Relaxed crystal structures

Ta2Be3Ga (P63/mmc), relaxed in r2SCAN:
{"group": "P6_3/mmc", "cell": {"a": 4.726, "c": 7.637}, "sites": [["Ta", "4f", "1/3", "2/3", 0.0674], ["Ga", "2a", 0, 0, 0], ["Be", "6h", 0.8205, 0.641, 0.25]]}

Ta2Be3Sb (P63/mmc), relaxed in r2SCAN:
{"group": "P6_3/mmc", "cell": {"a": 4.822, "c": 7.968}, "sites": [["Ta", "4f", "1/3", "2/3", 0.0695], ["Sb", "2a", 0, 0, 0], ["Be", "6h", 0.8137, 0.6274, 0.25]]}

Hf2TaBe3 (P63/mmc), relaxed in r2SCAN:
{"group": "P6_3/mmc", "cell": {"a": 5.133, "c": 7.672}, "sites": [["Hf", "4f", "1/3", "2/3", 0.0597], ["Ta", "2a", 0, 0, 0], ["Be", "6h", 0.8116, 0.6232, 0.25]]}

Ta3Be5Sn (R3m), relaxed in r2SCAN:
{"group": "R3m", "cell": {"a": 4.789, "c": 34.927}, "sites": [["Sn", "3a", 0, 0, 0], ["Sn", "3a", 0, 0, 0.1141], ["Be", "3a", 0, 0, 0.8929], ["Ta", "3a", 0, 0, 0.6832], ["Ta", "3a", 0, 0, 0.7658], ["Ta", "3a", 0, 0, 0.4625], ["Ta", "3a", 0, 0, 0.5428], ["Ta", "3a", 0, 0, 0.2383], ["Ta", "3a", 0, 0, 0.32], ["Be", "9b", 0.1855, 0.8145, 0.0575], ["Be", "9b", 0.826, 0.174, 0.1737], ["Be", "9b", 0.82, 0.18, 0.942]]}

MgTa2Be3 (P63/mmc), relaxed in r2SCAN:
{"group": "P6_3/mmc", "cell": {"a": 4.895, "c": 7.578}, "sites": [["Ta", "4f", "1/3", "2/3", 0.0692], ["Mg", "2a", 0, 0, 0], ["Be", "6h", 0.8131, 0.6262, 0.25]]}

Ta2AuBe3 (P63/mmc), relaxed in r2SCAN:
{"group": "P6_3/mmc", "cell": {"a": 4.837, "c": 7.573}, "sites": [["Ta", "4f", "1/3", "2/3", 0.0692], ["Au", "2a", 0, 0, 0], ["Be", "6h", 0.8204, 0.6408, 0.25]]}
